Relaxed structures: P43212 Cu2S(100) on Fm-3m CeO2(110)

1 cell of Cu2S(100) on 2 of CeO2(110), with [010] along [1-10]; the film is strained by −2.5% and −3.4% in the plane and +4.1% along its normal. The learned potential PET-MAD placed the film on the substrate, for up to three pairs of terminations. DFT then relaxed up to 6 Å on each side of the interface, with the rest of the substrate held and the rest of the film rigid, and the same atoms of each slab alone.

The interface (20 Ce, 48 Cu, 40 O and 24 S atoms), relaxed in r2SCAN+rVV10:
132
Lattice="3.8341 0 0 0 10.8444 0 0 0 57.6" pbc="T T F"
O 0 1.415 6.593
O 3.826 3.987 6.597
O 0 6.837 6.593
O 3.826 9.41 6.597
Ce 1.918 2.706 6.721
Ce 1.918 8.128 6.721
Ce 0.001 5.419 8.356
Ce 0.001 10.841 8.356
O 1.92 1.36 8.467
O 1.917 4.057 8.468
O 1.92 6.782 8.467
O 1.917 9.479 8.468
O 0.001 1.354 10.384
Ce 1.918 2.711 10.428
O 3.833 4.06 10.383
O 0.001 6.776 10.384
Ce 1.918 8.133 10.428
O 3.833 9.482 10.383
Ce 0 0 12.292
O 1.917 1.355 12.292
O 1.917 4.067 12.292
Ce 0 5.422 12.292
O 1.917 6.778 12.292
O 1.917 9.489 12.292
O 0 1.355 14.209
Ce 1.917 2.711 14.209
O 0 4.067 14.209
O 0 6.778 14.209
Ce 1.917 8.133 14.209
O 0 9.489 14.209
Ce 0 0 16.126
O 1.917 1.355 16.126
O 1.917 4.067 16.126
Ce 0 5.422 16.126
O 1.917 6.778 16.126
O 1.917 9.489 16.126
O 0 1.355 18.043
Ce 1.917 2.711 18.043
O 0 4.067 18.043
O 0 6.778 18.043
Ce 1.917 8.133 18.043
O 0 9.489 18.043
Ce 0 0.031 19.936
Ce 3.832 5.414 19.936
O 1.917 6.778 19.931
O 1.919 9.51 19.948
O 1.915 1.367 19.992
O 1.912 4.061 19.999
O 0.002 6.828 21.797
Ce 1.921 8.162 21.825
O 3.83 1.378 21.917
O 0.005 9.548 21.888
Ce 1.908 2.694 21.993
O 3.822 4.098 21.961
O 1.919 6.699 23.558
Ce 0.006 5.521 23.669
Ce 0 10.84 23.708
O 1.914 1.262 23.786
O 1.928 9.504 23.826
O 1.87 4.098 23.99
Cu 1.904 8.015 25.108
Cu 2.05 4.029 25.79
S 3.821 7.294 26.062
Cu 0.749 9.105 27.068
S 2.548 10.322 27.624
S 2.654 4.321 27.791
Cu 3.651 6.358 28.072
Cu 0.76 0.58 28.369
Cu 0.766 3.45 28.471
Cu 2.406 8.431 29.052
Cu 1.894 5.491 29.706
S 0.559 7.359 29.936
Cu 2.684 10.783 29.869
S 0.22 1.938 30.044
Cu 2.133 3.046 30.56
Cu 0.673 9.313 31.066
S 2.497 4.756 31.944
Cu 1.215 1.167 31.964
Cu 0.035 6.572 32
S 2.557 10.172 32.01
Cu 0.556 3.739 32.652
Cu 2.488 8.378 33.357
S 0.649 1.962 34.018
Cu 1.917 5.541 34.019
Cu 3.133 0.127 34.064
S 0.589 7.386 34.075
Cu 2.59 2.963 34.735
Cu 0.659 9.172 35.43
Cu 1.215 1.167 36.094
S 2.497 4.756 36.074
Cu 0.035 6.572 36.129
S 2.557 10.172 36.14
Cu 0.556 3.739 36.782
Cu 2.488 8.378 37.486
S 0.649 1.962 38.148
Cu 1.917 5.541 38.149
Cu 3.133 0.127 38.193
S 0.589 7.386 38.205
Cu 2.59 2.963 38.865
Cu 0.659 9.172 39.559
Cu 1.215 1.167 40.223
S 2.497 4.756 40.203
Cu 0.035 6.572 40.259
S 2.557 10.172 40.269
Cu 0.556 3.739 40.912
Cu 2.488 8.378 41.616
Cu 3.133 0.127 42.323
S 0.649 1.962 42.278
Cu 1.917 5.541 42.279
S 0.589 7.386 42.335
Cu 2.59 2.963 42.995
Cu 0.659 9.172 43.689
S 2.497 4.756 44.333
Cu 1.215 1.167 44.353
Cu 0.035 6.572 44.389
S 2.557 10.172 44.399
Cu 0.629 3.627 44.96
Cu 2.106 8.245 45.603
Cu 1.753 5.66 46.236
S 0.156 2.001 46.451
Cu 2.872 10.683 46.537
S 0.212 7.376 46.55
Cu 2.085 3.252 47.138
Cu 0.77 9.227 47.715
Cu 3.742 5.536 47.872
Cu 1.293 0.917 48.117
Cu 0.09 3.029 48.744
S 1.868 4.871 48.745
S 2.636 9.929 48.669
Cu 3.217 0.799 49.831
Cu 1.984 3.106 50.26
S 0.061 2.405 51.068

The strained slab of P43212 Cu2S(100) alone (48 Cu and 24 S atoms), relaxed in r2SCAN+rVV10:
72
Lattice="3.8341 0 0 0 10.8444 0 0 0 40.32" pbc="T T F"
S 1.047 7.842 7.258
Cu 2.951 8.582 8.052
Cu 1.82 6.26 8.466
S 2.366 4.53 9.638
Cu 1.004 8.424 9.567
S 3.241 10.325 9.598
Cu 3.728 6.333 10.174
Cu 1.357 0.151 10.449
Cu 0.399 3.827 10.612
Cu 2.86 8.692 11.184
S 1.028 1.997 11.786
Cu 2.136 5.29 11.775
S 0.998 7.433 11.875
Cu 3.321 0.261 12.075
Cu 2.973 2.884 12.688
Cu 0.61 9.121 13.308
Cu 1.223 1.214 13.943
S 2.505 4.804 13.923
Cu 0.043 6.62 13.979
S 2.565 10.219 13.989
Cu 0.563 3.786 14.632
Cu 2.496 8.425 15.336
Cu 3.14 0.174 16.043
S 0.656 2.01 15.998
Cu 1.924 5.588 15.999
S 0.597 7.434 16.055
Cu 2.598 3.011 16.715
Cu 0.667 9.219 17.409
Cu 1.223 1.214 18.073
S 2.505 4.804 18.053
Cu 0.043 6.62 18.109
S 2.565 10.219 18.119
Cu 0.563 3.786 18.761
Cu 2.496 8.425 19.466
S 0.656 2.01 20.128
Cu 1.924 5.588 20.128
Cu 3.14 0.174 20.173
S 0.597 7.434 20.184
Cu 2.598 3.011 20.844
Cu 0.667 9.219 21.539
Cu 1.223 1.214 22.203
S 2.505 4.804 22.183
Cu 0.043 6.62 22.238
S 2.565 10.219 22.249
Cu 0.563 3.786 22.891
Cu 2.496 8.425 23.595
Cu 3.14 0.174 24.302
S 0.656 2.01 24.257
Cu 1.924 5.588 24.258
S 0.597 7.434 24.314
Cu 2.598 3.011 24.974
Cu 0.667 9.219 25.668
Cu 1.223 1.214 26.332
S 2.505 4.804 26.312
Cu 0.043 6.62 26.368
S 2.565 10.219 26.378
Cu 0.637 3.675 26.94
Cu 2.114 8.292 27.582
Cu 1.761 5.707 28.216
S 0.164 2.049 28.43
S 0.22 7.423 28.53
Cu 2.88 10.731 28.517
Cu 2.093 3.299 29.117
Cu 0.778 9.274 29.695
Cu 3.75 5.583 29.851
Cu 1.3 0.965 30.096
S 2.644 9.976 30.649
Cu 0.098 3.076 30.724
S 1.876 4.918 30.724
Cu 3.225 0.847 31.811
Cu 1.992 3.154 32.239
S 0.069 2.452 33.047
